Relaxed surfaces of HfTe (P4/nmm)

Miller indices refer to the conventional cell with roughly a = 3.7 Å, c = 7.3 Å. A slab's termination, or an adsorbate's site, needn't be the most stable one. Unless it was free, the lattice is the bulk crystal's, which may come from another functional.

A (001) slab (4 Hf and 4 Te atoms), relaxed in r2SCAN+rVV10:
8
Lattice="3.7069 0 0 0 3.7069 0 0 0 26.5404" pbc="T T F"
Te 2.78 2.78 7.42
Hf 0.927 0.927 8.768
Hf 2.78 2.78 10.465
Te 0.927 0.927 11.794
Te 2.78 2.78 14.746
Hf 0.927 0.927 16.075
Hf 2.78 2.78 17.772
Te 0.927 0.927 19.121
